Relaxed structures: Mn4Co8Ge3Si

In Mn4Co8Ge3Si, every Ge atom was replaced by Sn or Pb. Each began in the structure of Mn4Co8Ge3Si, and the atoms and the lattice relaxed within its symmetry.

Mn4Co8Ge3Si (R-3m), spin-polarized, relaxed in PBEsol:
{"group": "R-3m", "cell": {"a": 3.981, "c": 39.023}, "sites": [["Co", "6c", 0, 0, 0.0629], ["Co", "6c", 0, 0, 0.1867], ["Co", "6c", 0, 0, 0.3124], ["Co", "6c", 0, 0, 0.4388], ["Ge", "3a", 0, 0, 0], ["Ge", "6c", 0, 0, 0.2496], ["Mn", "6c", 0, 0, 0.1256], ["Mn", "6c", 0, 0, 0.3754], ["Si", "3b", 0, 0, 0.5]]}

Mn4Co8Pb3Si (R-3m), spin-polarized, relaxed in PBEsol:
{"group": "R-3m", "cell": {"a": 4.153, "c": 41.319}, "sites": [["Co", "6c", 0, 0, 0.0635], ["Co", "6c", 0, 0, 0.184], ["Co", "6c", 0, 0, 0.311], ["Co", "6c", 0, 0, 0.4443], ["Mn", "6c", 0, 0, 0.1277], ["Mn", "6c", 0, 0, 0.3762], ["Pb", "3a", 0, 0, 0], ["Pb", "6c", 0, 0, 0.2475], ["Si", "3b", 0, 0, 0.5]]}

Mn4Co8Sn3Si (R-3m), held on the lattice of Mn4Co8Ge3Si, spin-polarized, relaxed in r2SCAN:
{"group": "R-3m", "cell": {"a": 4.001, "c": 39.232}, "sites": [["Co", "6c", 0, 0, 0.0635], ["Co", "6c", 0, 0, 0.185], ["Co", "6c", 0, 0, 0.3119], ["Co", "6c", 0, 0, 0.4417], ["Mn", "6c", 0, 0, 0.1267], ["Mn", "6c", 0, 0, 0.376], ["Si", "3b", 0, 0, 0.5], ["Sn", "3a", 0, 0, 0], ["Sn", "6c", 0, 0, 0.2484]]}

Mn4Co8Sn3Si (R-3m), held on the lattice of Mn4Co8Ge3Si, spin-polarized, relaxed in PBEsol:
{"group": "R-3m", "cell": {"a": 3.981, "c": 39.023}, "sites": [["Co", "6c", 0, 0, 0.0634], ["Co", "6c", 0, 0, 0.1849], ["Co", "6c", 0, 0, 0.3119], ["Co", "6c", 0, 0, 0.4418], ["Mn", "6c", 0, 0, 0.1266], ["Mn", "6c", 0, 0, 0.376], ["Si", "3b", 0, 0, 0.5], ["Sn", "3a", 0, 0, 0], ["Sn", "6c", 0, 0, 0.2484]]}
